Relaxed surfaces of Ta5B6 (Cmmm)

Miller indices refer to the conventional cell with roughly a = 3.2 Å, b = 22.6 Å, c = 3.2 Å. A slab's termination, or an adsorbate's site, needn't be the most stable one. Unless it was free, the lattice is the bulk crystal's, which may come from another functional.

A (131) slab (30 B and 25 Ta atoms), relaxed in r2SCAN:
55
Lattice="4.5354 0 0 1.0865 11.8779 0 0 0 24.6917" pbc="T T F"
B 3.406 0.855 7.515
Ta 1.12 1.481 7.723
B 4.605 5.349 7.656
B 3.425 9.683 7.801
B 1.113 3.92 7.931
Ta 2.349 5.946 7.88
B 3.392 11.395 7.919
Ta 1.133 10.58 8.095
Ta 3.417 3.272 8.187
B 2.303 8.415 8.184
Ta 4.576 7.745 8.356
B 1.173 0.17 9.651
Ta 3.443 0.87 9.848
B 2.396 4.672 9.838
B 1.165 9.063 9.921
Ta 4.642 5.348 9.996
Ta 3.421 9.927 10.184
Ta 1.193 2.621 10.317
B 1.159 10.786 10.416
B 3.469 3.325 10.535
Ta 2.358 7.113 10.484
B 4.615 7.816 10.697
B 4.574 11.394 11.821
Ta 1.213 0.229 12.021
B 4.656 4.008 11.982
B 3.487 8.421 12.092
Ta 2.393 4.721 12.183
Ta 1.213 9.281 12.346
Ta 3.482 1.962 12.509
B 3.474 10.141 12.6
B 1.219 2.675 12.71
Ta 4.662 6.455 12.67
B 2.387 7.168 12.871
B 2.346 10.745 13.994
B 2.406 3.358 14.157
Ta 4.603 11.449 14.207
B 1.267 7.775 14.276
Ta 4.681 4.063 14.374
Ta 3.54 8.635 14.508
Ta 1.233 1.335 14.695
Ta 2.431 5.814 14.843
B 1.261 9.499 14.77
B 3.478 2.012 14.854
B 4.701 6.513 15.04
Ta 2.385 10.816 16.335
Ta 2.457 3.412 16.505
B 4.658 10.146 16.508
Ta 1.292 7.981 16.596
Ta 3.526 0.737 16.812
B 4.761 2.764 16.761
B 3.569 7.166 16.773
B 3.536 8.878 16.89
B 1.269 1.334 17.036
Ta 4.754 5.203 16.969
B 2.468 5.829 17.177

A (010) slab (6 B and 5 Ta atoms), relaxed in r2SCAN:
11
Lattice="3.1846 0 0 0 3.2293 0 0 0 25.2296" pbc="T T F"
B 1.592 0 7.678
Ta 0 1.615 8.111
Ta 1.592 0 10.026
B 0 1.615 10.692
B 1.592 1.615 11.724
Ta 0 0 12.615
B 1.592 1.615 13.505
B 0 1.615 14.537
Ta 1.592 0 15.204
Ta 0 1.615 17.119
B 1.592 0 17.551

A (111) slab (30 B and 25 Ta atoms), relaxed in r2SCAN:
55
Lattice="4.5354 0 0 -1.1496 11.4369 0 0 0 25.8108" pbc="T T F"
B 1.137 1.835 7.528
Ta 3.373 2.498 7.637
Ta 1.184 4.271 7.816
B 3.448 4.934 7.82
B 0.008 0.61 8.195
B 3.403 10.343 8.363
Ta 1.122 11.282 8.498
B -0.02 6.135 8.635
B 2.27 9.188 9.02
Ta 2.285 6.65 9.053
Ta 0.01 8.539 9.24
B 3.429 1.56 9.768
Ta 1.164 2.271 9.843
Ta 3.467 4.052 10.01
B 1.237 4.745 10.095
B 1.16 10.105 10.551
Ta 3.418 11.005 10.665
B 2.316 0.447 10.753
B 2.322 5.734 11.229
Ta 0.062 6.465 11.278
Ta 2.331 8.291 11.452
B 0.058 9.031 11.535
B 1.203 1.3 12.021
Ta 3.466 2.034 12.094
Ta 1.227 3.825 12.262
B 3.501 4.566 12.326
B 3.479 9.871 12.795
Ta 1.213 10.763 12.905
B 0.096 0.218 13.016
B 0.074 5.523 13.485
Ta 2.348 6.263 13.548
Ta 0.109 8.054 13.717
B 2.372 8.788 13.79
B 3.518 1.057 14.276
Ta 1.245 1.797 14.359
Ta 3.513 3.623 14.533
B 1.253 4.354 14.582
B 1.26 9.641 15.058
Ta -0.993 10.52 15.145
B 1.266 11.42 15.259
B 2.339 5.343 15.716
Ta 0.108 6.036 15.801
Ta 2.411 7.817 15.967
B 0.146 8.529 16.042
Ta 3.565 1.549 16.57
B 1.305 0.9 16.79
Ta 1.29 3.438 16.758
B 3.595 3.953 17.176
Ta 1.303 10.243 17.313
B -0.977 11.182 17.448
B 3.567 9.478 17.616
B 0.128 5.154 17.991
Ta 2.392 5.817 17.995
Ta 0.203 7.59 18.174
B 2.439 8.253 18.283

A (101) slab (60 B and 50 Ta atoms), relaxed in r2SCAN:
110
Lattice="4.5354 0 0 0 22.761 0 0 0 25.1036" pbc="T T F"
B 2.357 0.848 7.5
B 2.237 6.308 7.499
B 4.525 9.417 7.521
B 4.525 13.344 7.521
B 2.237 16.453 7.499
B 2.357 21.913 7.5
Ta 0.121 0 7.629
Ta 4.494 6.97 7.563
Ta 2.298 8.746 7.555
Ta 2.298 14.015 7.555
Ta 4.494 15.791 7.563
B 3.446 1.994 8.241
B 1.176 5.037 8.192
B 1.176 17.724 8.192
B 3.446 20.767 8.241
B 1.111 10.497 8.415
B 1.111 12.264 8.415
Ta 1.174 2.583 8.568
Ta 3.415 4.474 8.56
Ta 3.379 11.381 8.601
Ta 3.415 18.287 8.56
Ta 1.174 20.178 8.568
B 0.053 0.89 9.731
B 2.204 9.505 9.743
B 2.204 13.256 9.743
B 0.053 21.871 9.731
Ta 2.33 0 9.756
B 4.442 6.27 9.79
Ta 2.2 6.963 9.767
Ta 4.483 8.765 9.775
Ta 4.483 13.996 9.775
Ta 2.2 15.798 9.767
B 4.442 16.491 9.79
B 1.147 1.873 10.808
Ta 3.402 2.607 10.791
Ta 1.105 4.44 10.792
B 3.373 5.17 10.809
Ta 1.061 11.381 10.842
B 3.373 17.591 10.809
Ta 1.105 18.322 10.792
Ta 3.402 20.154 10.791
B 1.147 20.888 10.808
B 3.323 10.485 10.853
B 3.323 12.276 10.853
Ta 0.008 0 11.974
B 2.264 0.898 11.981
B 2.174 6.225 12.027
Ta 4.44 6.967 12.035
Ta 2.176 8.774 12.03
B 4.432 9.515 12.027
B 4.432 13.246 12.027
Ta 2.176 13.987 12.03
Ta 4.44 15.794 12.035
B 2.174 16.536 12.027
B 2.264 21.863 11.981
B 3.363 1.865 13.076
Ta 1.083 2.607 13.074
Ta 3.355 4.414 13.069
B 1.085 5.155 13.076
B 0.996 10.482 13.122
Ta 3.251 11.381 13.13
B 0.996 12.279 13.122
B 1.085 17.606 13.076
Ta 3.355 18.347 13.069
Ta 1.083 20.155 13.074
B 3.363 20.896 13.076
Ta 2.199 0 14.262
B 4.472 0.896 14.25
B 4.422 6.21 14.294
Ta 2.154 6.941 14.312
Ta 4.393 8.774 14.312
B 2.112 9.507 14.296
B 2.112 13.254 14.296
Ta 4.393 13.987 14.312
Ta 2.154 15.82 14.312
B 4.422 16.551 14.294
B 4.472 21.865 14.25
Ta 3.312 2.615 15.328
Ta 1.059 4.418 15.337
B 3.352 5.111 15.314
Ta 0.929 11.381 15.348
B 3.352 17.65 15.314
Ta 1.059 18.343 15.337
Ta 3.312 20.146 15.328
B 1.055 1.876 15.36
B 3.207 10.491 15.372
B 3.207 12.27 15.372
B 1.055 20.885 15.36
Ta 4.416 0 16.502
Ta 4.38 6.906 16.544
Ta 2.086 8.797 16.536
Ta 2.086 13.964 16.536
Ta 4.38 15.855 16.544
B 2.148 0.884 16.689
B 2.148 21.877 16.689
B 2.083 6.344 16.912
B 4.349 9.387 16.863
B 4.349 13.374 16.863
B 2.083 16.417 16.912
Ta 0.962 2.634 17.549
Ta 3.301 4.411 17.541
Ta 3.138 11.381 17.475
Ta 3.301 18.35 17.541
Ta 0.962 20.127 17.549
B 3.27 1.964 17.583
B 1.022 5.072 17.605
B 0.902 10.532 17.604
B 0.902 12.229 17.604
B 1.022 17.689 17.605
B 3.27 20.798 17.583

A (151) slab (36 B and 30 Ta atoms), relaxed in r2SCAN with the first 24 atoms held:
66
Lattice="4.5354 0 0 -1.2128 12.7142 0 0 0 26.7367" pbc="T T F"
B 1.244 1.085 11.168
B 3.481 6.855 11.509
B 0.063 9.839 11.729
Ta 0.095 4.824 11.764
Ta 1.213 7.659 11.91
B 2.362 5.48 12.091
Ta 2.331 10.495 12.056
B 3.481 8.464 12.311
B 2.394 1.52 12.652
Ta 0.063 12.12 12.865
Ta 0.126 2.187 12.984
B 3.544 0.074 13.198
B 1.244 5.844 13.539
Ta 2.394 3.813 13.794
B 2.362 8.828 13.758
Ta 3.512 6.648 13.94
B 0.126 4.469 14.121
Ta 0.095 9.484 14.085
B 1.244 7.453 14.34
B 0.158 0.509 14.681
Ta 2.362 11.109 14.895
Ta 2.426 1.176 15.014
B 0.095 11.777 15.227
B 3.544 4.833 15.569
B 3.382 8.855 7.523
Ta -0.03 6.906 7.808
B -0.053 11.907 7.752
B 2.253 7.621 8.021
Ta 1.088 9.724 7.985
B 3.368 10.52 7.961
Ta 2.203 12.481 8.049
B 2.362 3.514 8.667
Ta 1.196 1.43 8.839
B 3.441 2.117 8.758
Ta 0.105 4.162 8.959
B 1.175 7.884 9.505
Ta 2.347 5.825 9.632
B 2.274 10.869 9.729
Ta 3.424 8.682 9.918
B 0.075 6.487 10.039
Ta 0.004 11.527 10.057
B 1.159 9.497 10.283
B 0.148 2.551 10.668
Ta 3.498 0.444 10.816
Ta 2.39 3.174 10.975
Ta 0.169 2.813 15.786
B 0.113 7.794 15.792
Ta 1.289 5.628 15.952
B 2.434 3.444 16.141
Ta 2.368 8.445 16.126
B 3.548 6.435 16.35
B 1.237 12.207 16.733
Ta 0.1 10.074 16.871
Ta 0.184 0.166 17.149
B 2.364 10.736 17.221
Ta 2.48 1.8 17.807
B 1.317 3.798 17.87
Ta 3.578 4.638 17.893
B 0.184 2.465 18.096
Ta 0.115 7.447 18.112
B 2.391 6.762 18.196
B 1.282 5.451 18.339
B 3.474 11.069 18.739
Ta 2.309 9.109 18.873
Ta 1.175 11.765 18.974
B 0.035 9.688 19.164
